Relaxed surfaces of Mn3Ga2Pt (P-6m2)

Miller indices refer to the conventional cell with roughly a = 4.3 Å, c = 5.5 Å. A slab's termination, or an adsorbate's site, needn't be the most stable one. Unless it was free, the lattice is the bulk crystal's, which may come from another functional.

A (0001) slab (16 Ga, 24 Mn and 8 Pt atoms), relaxed in r2SCAN with the first 20 atoms held:
48
Lattice="7.4948 0 0 0 8.7297 0 0 0 25.0677" pbc="T T F"
Pt 2.512 0 11.182
Ga 5.012 0 11.182
Ga 1.265 2.182 11.182
Pt 6.259 2.182 11.182
Pt 2.512 4.365 11.182
Ga 5.012 4.365 11.182
Ga 1.265 6.547 11.182
Pt 6.259 6.547 11.182
Mn 7.489 0 12.534
Mn 3.741 2.182 12.534
Mn 7.489 4.365 12.534
Mn 3.741 6.547 12.534
Ga 2.496 0 13.878
Mn 4.983 0 13.878
Mn 1.235 2.182 13.878
Ga 6.243 2.182 13.878
Ga 2.496 4.365 13.878
Mn 4.983 4.365 13.878
Mn 1.235 6.547 13.878
Ga 6.243 6.547 13.878
Mn 3.706 2.206 7.343
Mn 7.453 4.34 7.343
Ga 6.261 2.144 8.409
Ga 2.514 4.403 8.409
Mn 1.281 6.589 8.433
Mn 5.028 8.688 8.433
Ga 2.525 0.039 8.548
Ga 6.272 6.508 8.548
Mn 1.275 2.212 8.561
Mn 5.022 4.335 8.561
Mn 7.49 0.005 9.732
Mn 3.743 6.541 9.732
Mn 3.776 2.191 9.918
Mn 0.029 4.356 9.918
Mn 3.711 2.214 15.154
Mn 7.458 4.333 15.154
Mn 7.481 0.015 15.329
Mn 3.733 6.533 15.329
Pt 2.578 0.066 16.419
Pt 6.325 6.482 16.419
Pt 6.118 2.253 16.482
Pt 2.371 4.294 16.482
Ga 1.111 2.067 16.767
Ga 4.859 4.481 16.767
Ga 1.332 6.641 16.765
Ga 5.08 8.635 16.765
Mn 3.705 2.167 17.687
Mn 7.453 4.381 17.688

A (0001) slab (8 Ga, 12 Mn and 4 Pt atoms), relaxed in r2SCAN with the first 12 atoms held:
24
Lattice="4.3648 0 0 0 7.4948 0 0 0 23.7231" pbc="T T F"
Ga 2.182 1.265 9.837
Pt 0 2.512 9.837
Ga 0 5.012 9.837
Pt 2.182 6.259 9.837
Mn 2.182 3.741 11.189
Mn 0 7.489 11.189
Mn 2.182 1.235 12.534
Ga 0 2.496 12.534
Mn 0 4.983 12.534
Ga 2.182 6.243 12.534
Mn 2.182 3.741 13.878
Mn 0 7.489 13.878
Mn 2.182 1.359 6.943
Mn 0 5.106 6.943
Ga 0 2.603 7.264
Ga 2.182 6.35 7.264
Mn 0 0.062 8.37
Mn 2.182 3.809 8.37
Ga 2.182 1.248 15.3
Pt 0 2.502 15.26
Ga 0 4.996 15.3
Pt 2.182 6.25 15.26
Mn 0 0.012 16.426
Mn 2.182 3.759 16.426

A (10-12) slab (20 Ga, 30 Mn and 10 Pt atoms), relaxed in r2SCAN with the first 20 atoms held:
60
Lattice="8.6732 0 0 -0.0567 9.2736 0 0 0 23.7918" pbc="T T F"
Ga 4.32 2.047 10.07
Ga 8.657 2.047 10.07
Pt 2.109 6.677 10.066
Pt 6.446 6.677 10.066
Mn -0.026 4.097 11.536
Mn 4.311 4.097 11.536
Ga 2.089 8.721 11.528
Ga 6.425 8.721 11.528
Mn 2.145 2.289 11.897
Mn 6.482 2.289 11.897
Mn 4.285 6.921 11.903
Mn 8.622 6.921 11.903
Pt 4.306 0.471 12.259
Pt 8.643 0.471 12.259
Ga 2.123 5.115 12.264
Ga 6.46 5.115 12.264
Ga 4.285 2.516 13.721
Ga 8.622 2.516 13.721
Mn 2.114 7.165 13.73
Mn 6.451 7.165 13.73
Mn 4.176 7.008 7.08
Mn 8.513 7.008 7.08
Ga 2.079 2.555 7.204
Ga 6.415 2.555 7.204
Mn 4.291 0.868 7.541
Mn 8.628 0.868 7.541
Mn 2.089 5.314 7.53
Mn 6.425 5.314 7.53
Pt 4.241 3.616 7.849
Pt 8.578 3.616 7.849
Ga 2.023 8.196 7.784
Ga 6.359 8.196 7.784
Mn 2.168 0.941 9.342
Mn 6.505 0.941 9.342
Ga 4.281 5.602 9.36
Ga 8.617 5.602 9.36
Mn 2.149 3.834 9.739
Mn 6.486 3.834 9.739
Mn 4.266 8.458 9.671
Mn 8.603 8.458 9.671
Mn 4.285 5.295 14.02
Mn 8.621 5.295 14.02
Mn 2.134 0.763 14.143
Mn 6.471 0.763 14.143
Ga 4.264 8.353 14.406
Ga 8.6 8.353 14.406
Pt 2.117 3.589 14.468
Pt 6.454 3.589 14.468
Mn 4.295 0.927 16.232
Mn 8.632 0.927 16.232
Pt -0.028 6.662 16.222
Pt 4.308 6.662 16.222
Mn 4.286 3.767 16.295
Mn 8.623 3.767 16.295
Ga 2.14 5.509 16.253
Ga 6.477 5.509 16.253
Mn 2.115 8.331 16.274
Mn 6.451 8.331 16.274
Ga 2.113 2.152 16.677
Ga 6.449 2.152 16.677

A (11-20) slab (20 Ga, 30 Mn and 10 Pt atoms), relaxed in r2SCAN with the first 12 atoms held:
60
Lattice="7.4948 0 0 0 10.7877 0 0 0 23.0097" pbc="T T F"
Mn 2.512 0 11.505
Ga 4.999 0 11.505
Mn 0.006 1.345 11.505
Ga 2.483 2.697 11.505
Pt 4.983 2.697 11.505
Mn 0.006 4.049 11.505
Mn 2.512 5.394 11.505
Ga 4.999 5.394 11.505
Mn 0.006 6.738 11.505
Ga 2.483 8.091 11.505
Pt 4.983 8.091 11.505
Mn 0.006 9.443 11.505
Mn 2.503 0 6.835
Mn 2.503 5.394 6.835
Ga 5.138 0 7.013
Ga 2.427 2.697 6.965
Ga 5.138 5.394 7.013
Ga 2.427 8.091 6.965
Mn 0.02 1.373 7.232
Pt 4.975 2.697 7.235
Mn 0.02 4.021 7.232
Mn 0.02 6.767 7.232
Pt 4.975 8.091 7.235
Mn 0.02 9.414 7.232
Ga 1.318 0 9.261
Mn 6.266 0 9.319
Mn 3.737 1.34 9.281
Pt 1.265 2.697 9.347
Mn 3.737 4.054 9.281
Ga 1.318 5.394 9.261
Mn 6.266 5.394 9.319
Mn 3.737 6.734 9.281
Pt 1.265 8.091 9.347
Mn 3.737 9.447 9.281
Ga 6.247 2.697 9.35
Ga 6.247 8.091 9.35
Ga 1.318 0 13.749
Mn 6.266 0 13.691
Mn 3.737 1.34 13.729
Pt 1.265 2.697 13.662
Ga 6.247 2.697 13.66
Mn 3.737 4.054 13.729
Ga 1.318 5.394 13.749
Mn 6.266 5.394 13.691
Mn 3.737 6.734 13.729
Pt 1.265 8.091 13.662
Ga 6.247 8.091 13.66
Mn 3.737 9.447 13.729
Mn 0.02 1.373 15.777
Pt 4.975 2.697 15.774
Mn 0.02 4.021 15.777
Mn 0.02 6.767 15.777
Pt 4.975 8.091 15.774
Mn 0.02 9.414 15.777
Ga 5.138 0 15.997
Ga 2.427 2.697 16.045
Ga 5.138 5.394 15.997
Ga 2.427 8.091 16.045
Mn 2.503 0 16.175
Mn 2.503 5.394 16.175

A (10-13) slab (16 Ga, 24 Mn and 8 Pt atoms, net moment 0.7 μB), relaxed in r2SCAN with the first 17 atoms held:
48
Lattice="4.3648 0 0 2.1824 12.4692 0 0 0 27.1182" pbc="T T F"
Ga 2.182 4.64 11.725
Mn 2.182 7.458 11.873
Ga 2.182 10.295 12.003
Mn 4.365 9.159 12.548
Mn 4.365 12 12.677
Pt 2.182 2.386 12.807
Ga 4.365 1.261 13.346
Mn 4.365 4.079 13.494
Ga 4.365 6.917 13.624
Mn 2.182 5.78 14.169
Mn 2.182 8.621 14.298
Pt 2.182 11.476 14.428
Ga 4.365 10.352 14.967
Mn 2.182 0.701 15.115
Ga 2.182 3.538 15.245
Mn 4.365 2.401 15.79
Mn 4.365 5.243 15.919
Ga 2.182 8.288 7.161
Mn 4.365 6.958 7.472
Mn 4.365 9.714 7.782
Ga 2.182 11.334 8.103
Pt 2.182 0.018 8.38
Mn 4.365 1.655 8.601
Ga 4.365 4.692 8.748
Mn 2.182 3.444 9.09
Mn 2.182 6.266 9.306
Pt 2.182 9.205 9.628
Ga 4.365 7.981 10.045
Mn 4.365 10.751 10.314
Ga 2.182 1.341 10.493
Mn 4.365 0.019 10.786
Mn 4.365 2.959 11.011
Pt 4.365 5.757 11.189
Pt 4.365 8.098 16.069
Ga 2.182 6.913 16.559
Mn 2.182 9.754 16.737
Ga 4.365 0.143 16.838
Mn 4.365 11.427 17.399
Mn 2.182 1.888 17.491
Pt 2.182 4.752 17.839
Ga 4.365 3.604 18.328
Mn 4.365 6.391 18.3
Ga 4.365 9.203 18.575
Mn 2.182 7.993 19.12
Mn 2.182 10.984 19.144
Pt 4.365 1.268 19.226
Ga 2.182 0.097 19.756
Mn 2.182 2.844 19.854
